Relaxed structures: P-3m1 TiTe2(0001) on P6/mmm SrPd5(10-10)

9 cells of TiTe2(0001) on 5 of SrPd5(10-10), with [5-4-10] along [1-21-6]; the film is strained by +4.4% and +1.6% in the plane and −3.8% along its normal. The learned potential PET-MAD placed the film on the substrate, for up to three pairs of terminations. DFT then relaxed up to 6 Å on each side of the interface, with the rest of the substrate held and the rest of the film rigid, and the same atoms of each slab alone.

The interface (75 Pd, 15 Sr, 36 Te and 18 Ti atoms), relaxed in r2SCAN+rVV10:
144
Lattice="-8.7808 5.3874 0 -4.3904 -10.7747 0 0 0 38.4" pbc="T T F"
Pd -10.977 -5.389 7.382
Pd -6.586 -5.389 7.382
Pd -2.196 -5.389 7.382
Pd -6.586 -0.001 7.382
Pd -2.196 -0.001 7.382
Sr -8.779 -8.08 7.527
Sr -4.389 -8.08 7.527
Sr -8.779 -2.693 7.527
Sr -4.389 -2.693 7.527
Sr -8.779 2.695 7.527
Pd -8.78 -5.388 8.934
Pd -4.39 -5.388 8.934
Pd -8.78 -0.001 8.934
Pd -4.39 -0.001 8.934
Pd 0.001 -0.001 8.934
Pd -6.583 -6.737 9.707
Pd -10.975 -4.041 9.709
Pd -6.585 -4.041 9.709
Pd -2.195 -4.041 9.709
Pd -6.583 -1.35 9.707
Pd -2.193 -1.35 9.707
Pd -10.974 -1.35 9.707
Pd -6.585 1.347 9.709
Pd -2.195 1.347 9.709
Pd -6.583 4.037 9.707
Pd -4.39 -8.081 10.523
Pd -8.78 -2.693 10.523
Pd -4.39 -2.693 10.523
Pd -8.78 2.694 10.523
Pd -4.39 2.694 10.523
Pd -6.587 -8.083 12.04
Sr -13.169 -5.386 12.046
Sr -8.778 -5.386 12.046
Sr -4.388 -5.386 12.046
Pd -10.977 -2.696 12.04
Pd -6.587 -2.696 12.04
Pd -2.196 -2.696 12.04
Sr -8.778 0.002 12.046
Sr -4.388 0.002 12.046
Pd -6.587 2.692 12.04
Pd -4.39 -8.081 13.582
Pd -8.781 -2.694 13.582
Pd -4.39 -2.694 13.582
Pd -8.781 2.694 13.582
Pd -4.39 2.694 13.582
Pd -6.586 -6.734 14.36
Pd -10.976 -4.04 14.36
Pd -6.586 -4.04 14.36
Pd -2.195 -4.04 14.36
Pd -10.976 -1.347 14.36
Pd -6.586 -1.347 14.36
Pd -2.195 -1.347 14.36
Pd -6.586 1.347 14.36
Pd -2.195 1.347 14.36
Pd -6.586 4.04 14.36
Pd -8.78 0.01 15.135
Pd -4.389 -10.768 15.181
Pd -8.79 -5.38 15.15
Pd -4.397 -5.4 15.175
Pd -4.373 0.039 15.188
Sr -4.414 -2.678 16.64
Sr -4.395 -8.077 16.729
Sr -8.783 -8.034 16.748
Pd -10.969 -5.35 16.692
Pd -6.636 -5.316 16.67
Sr -8.804 -2.642 16.657
Pd -2.169 -0.164 16.712
Pd -10.96 0.003 16.665
Pd -6.576 -0.046 16.657
Sr -8.73 2.684 16.673
Pd -4.421 -5.312 18.16
Pd -8.792 -5.125 18.331
Pd -4.319 -0.058 18.293
Pd -8.809 -0.026 18.3
Pd -8.768 5.327 18.302
Pd -6.554 -9.295 18.73
Pd -6.547 1.385 18.83
Pd -6.689 -6.653 18.928
Pd -2.168 -3.891 18.854
Pd -10.802 -6.728 18.953
Pd -11.093 -3.957 19.025
Pd -6.525 -3.955 19.016
Pd -6.601 -1.282 19.028
Pd -11.118 -1.245 19.002
Pd -4.305 -2.512 19.685
Pd -8.651 2.72 19.722
Pd -8.885 -2.591 19.761
Pd -2.044 -1.018 19.82
Pd -4.602 -8.09 20.043
Pd -4.328 2.25 20.078
Te -4.433 -10.453 21.227
Te -4.143 -0.226 21.248
Te -6.874 -7.323 21.445
Te -9.378 -4.585 21.352
Te -1.77 -3.335 21.395
Te -7.856 -0.808 21.372
Te -6.541 2.841 21.37
Te -2.929 -6.756 21.52
Te -5.557 -3.925 21.492
Ti -1.962 -0.972 22.891
Ti -4.795 -8.28 23.043
Ti -9.609 -2.33 23.001
Ti -8.312 1.385 22.986
Ti -4.347 1.937 23.035
Ti -11.234 -5.755 23.085
Ti -5.809 -1.648 23.055
Ti -7.336 -5.212 23.181
Ti -3.45 -4.614 23.192
Te -10.03 -0.048 24.633
Te -6.175 0.614 24.606
Te -2.247 1.157 24.622
Te -8.664 3.597 24.573
Te -9.121 -6.653 24.664
Te -5.195 -6.073 24.711
Te -11.485 -3.595 24.684
Te -7.585 -2.989 24.737
Te -3.681 -2.333 24.656
Te -4.527 -10.37 27.841
Te -6.967 -7.377 27.841
Te -3.064 -6.778 27.841
Te -9.406 -4.384 27.841
Te -5.503 -3.785 27.841
Te -1.601 -3.187 27.841
Te -7.942 -0.792 27.841
Te -4.04 -0.194 27.841
Te -6.479 2.799 27.841
Ti -4.856 -8.173 29.494
Ti -11.198 -5.779 29.494
Ti -7.295 -5.18 29.494
Ti -3.393 -4.582 29.494
Ti -9.734 -2.187 29.494
Ti -5.832 -1.589 29.494
Ti -1.929 -0.99 29.494
Ti -8.271 1.404 29.494
Ti -4.368 2.003 29.494
Te -9.083 -6.553 31.148
Te -5.181 -5.954 31.148
Te -11.522 -3.56 31.148
Te -7.62 -2.961 31.148
Te -3.717 -2.363 31.148
Te -10.059 0.032 31.148
Te -6.156 0.63 31.148
Te -2.253 1.229 31.148
Te -8.595 3.623 31.148

The strained slab of P-3m1 TiTe2(0001) alone (36 Te and 18 Ti atoms), relaxed in r2SCAN+rVV10:
54
Lattice="-8.7808 5.3874 0 -4.3904 -10.7747 0 0 0 23.04" pbc="T T F"
Te -4.52 -10.416 6.571
Te -6.959 -7.423 6.571
Te -3.057 -6.825 6.571
Te -9.398 -4.43 6.571
Te -5.496 -3.831 6.571
Te -1.593 -3.233 6.571
Te -7.935 -0.839 6.571
Te -4.032 -0.24 6.571
Te -6.471 2.753 6.571
Ti -4.847 -8.206 8.229
Ti -11.188 -5.812 8.229
Ti -7.285 -5.212 8.229
Ti -3.383 -4.615 8.229
Ti -9.725 -2.22 8.229
Ti -5.822 -1.621 8.229
Ti -1.92 -1.023 8.229
Ti -8.261 1.371 8.229
Ti -4.358 1.97 8.229
Te -9.074 -6.597 9.87
Te -5.172 -5.999 9.87
Te -11.514 -3.604 9.87
Te -7.611 -3.006 9.87
Te -3.709 -2.407 9.87
Te -10.05 -0.013 9.87
Te -6.148 0.586 9.87
Te -2.245 1.185 9.87
Te -8.587 3.579 9.87
Te -4.518 -10.355 13.037
Te -6.958 -7.363 13.037
Te -3.055 -6.764 13.037
Te -9.397 -4.369 13.037
Te -5.494 -3.771 13.037
Te -1.591 -3.172 13.037
Te -7.933 -0.778 13.037
Te -4.031 -0.179 13.037
Te -6.47 2.814 13.037
Ti -4.847 -8.159 14.69
Ti -11.189 -5.765 14.69
Ti -7.286 -5.166 14.69
Ti -3.384 -4.567 14.69
Ti -9.725 -2.173 14.69
Ti -5.823 -1.574 14.69
Ti -1.92 -0.976 14.69
Ti -8.262 1.419 14.69
Ti -4.359 2.017 14.69
Te -9.074 -6.539 16.344
Te -5.171 -5.94 16.344
Te -11.513 -3.546 16.344
Te -7.611 -2.947 16.344
Te -3.708 -2.349 16.344
Te -10.05 0.046 16.344
Te -6.147 0.645 16.344
Te -2.244 1.243 16.344
Te -8.586 3.638 16.344

The interface (75 Pd, 15 Sr, 36 Te and 18 Ti atoms), relaxed in r2SCAN+rVV10:
144
Lattice="-8.7808 5.3874 0 -4.3904 -10.7747 0 0 0 38.4" pbc="T T F"
Pd -8.78 -5.391 7.153
Pd -4.39 -5.391 7.153
Pd -8.78 -0.003 7.153
Pd -4.39 -0.003 7.153
Pd -8.78 5.384 7.153
Pd -10.973 -6.721 7.747
Pd -6.583 -6.721 7.747
Pd -10.973 -1.334 7.747
Pd -6.583 -1.334 7.747
Pd -2.192 -1.334 7.747
Pd -10.974 -4.06 7.751
Pd -6.584 -4.06 7.751
Pd -2.193 -4.06 7.751
Pd -6.584 1.328 7.751
Pd -2.193 1.328 7.751
Pd -4.388 -8.083 8.382
Pd -8.779 -2.696 8.382
Pd -4.388 -2.696 8.382
Pd -8.779 2.691 8.382
Pd -4.388 2.691 8.382
Pd -6.585 -8.082 10.062
Sr -8.786 -5.387 10.072
Sr -4.396 -5.387 10.072
Pd -10.976 -2.695 10.062
Pd -6.585 -2.695 10.062
Pd -2.195 -2.695 10.062
Sr -8.786 0 10.072
Sr -4.396 0 10.072
Sr -0.005 0 10.072
Pd -6.585 2.693 10.062
Pd -4.39 -8.082 11.612
Pd -8.78 -2.695 11.612
Pd -4.39 -2.695 11.612
Pd -8.78 2.693 11.612
Pd -4.39 2.693 11.612
Pd -6.586 -6.734 12.38
Pd -10.976 -4.04 12.38
Pd -6.586 -4.04 12.38
Pd -2.195 -4.04 12.38
Pd -10.976 -1.347 12.38
Pd -6.586 -1.347 12.38
Pd -2.195 -1.347 12.38
Pd -6.586 1.347 12.38
Pd -2.195 1.347 12.38
Pd -6.586 4.04 12.38
Pd -8.781 -5.387 13.157
Pd -4.39 -5.387 13.157
Pd -8.781 0 13.157
Pd -4.39 0 13.157
Pd 0 0 13.157
Sr -8.782 -8.077 14.714
Sr -4.399 -8.081 14.688
Pd -10.981 -5.38 14.7
Pd -6.586 -5.414 14.695
Sr -8.778 -2.696 14.684
Sr -4.384 -2.697 14.691
Pd -10.973 -0.007 14.69
Pd -6.579 0.01 14.692
Pd -2.195 0.009 14.699
Sr -8.775 2.699 14.697
Pd -8.79 -5.388 16.179
Pd -4.386 -5.387 16.186
Pd -8.764 0.005 16.171
Pd -4.386 -0.001 16.171
Pd -0.008 0.001 16.181
Pd -6.583 -4.043 16.996
Pd -2.163 -4.04 17.023
Pd -6.557 -1.359 17.026
Pd -10.959 -1.338 17.033
Pd -10.987 -6.721 17.061
Pd -6.605 -6.711 17.094
Pd -10.991 -4.031 17.057
Pd -2.197 -1.35 17.054
Pd -6.572 1.353 17.058
Pd -2.223 1.362 17.062
Pd -4.405 -8.052 17.72
Pd -8.771 -2.679 17.729
Pd -8.803 -8.062 17.815
Pd -4.365 -2.729 17.762
Pd -8.773 2.704 17.782
Sr -4.206 -5.38 19.184
Sr -8.883 -5.323 19.164
Sr -8.61 0.009 19.16
Sr -4.415 -0.048 19.15
Sr -0.156 0.044 19.152
Pd -6.569 -2.798 19.399
Pd -10.995 -2.634 19.435
Pd -6.581 -8.083 19.497
Pd -2.131 -2.771 19.501
Pd -6.633 2.743 19.525
Te -8.818 2.931 21.377
Te -4.035 -2.95 21.453
Te -9.359 -7.355 21.619
Te -11.61 -4.219 21.609
Te -10.434 -0.839 21.605
Te -2.429 0.594 21.605
Te -5.54 -6.785 21.684
Te -7.775 -3.592 21.657
Te -6.459 -0.112 21.669
Ti -1.874 -3.803 23.078
Ti -0.317 -0.307 23.207
Ti -9.605 -5.109 23.294
Ti -5.741 -4.491 23.308
Ti -8.259 -1.449 23.347
Ti -4.272 -0.863 23.268
Ti -6.788 2.134 23.274
Ti -7.265 -8.101 23.386
Ti -3.379 -7.503 23.369
Te -3.602 -5.202 24.847
Te -2.139 -1.673 24.806
Te -5.117 -8.922 24.94
Te -11.442 -6.446 24.895
Te -7.525 -5.842 24.947
Te -9.991 -2.887 24.937
Te -6.061 -2.239 24.889
Te -8.615 0.789 24.853
Te -4.682 1.31 24.93
Te -9.331 -7.21 28.075
Te -5.428 -6.612 28.075
Te -11.77 -4.217 28.075
Te -7.867 -3.619 28.075
Te -3.965 -3.02 28.075
Te -10.306 -0.626 28.075
Te -6.404 -0.027 28.075
Te -2.501 0.572 28.075
Te -8.843 2.966 28.075
Ti -7.22 -8.007 29.727
Ti -3.318 -7.408 29.727
Ti -9.659 -5.014 29.727
Ti -5.757 -4.415 29.727
Ti -1.854 -3.817 29.727
Ti -8.196 -1.422 29.727
Ti -4.293 -0.824 29.727
Ti -0.391 -0.225 29.727
Ti -6.732 2.169 29.727
Te -5.105 -8.781 31.381
Te -11.447 -6.386 31.381
Te -7.545 -5.788 31.381
Te -3.642 -5.189 31.381
Te -9.984 -2.795 31.381
Te -6.081 -2.196 31.381
Te -2.179 -1.597 31.381
Te -8.52 0.797 31.381
Te -4.618 1.395 31.381
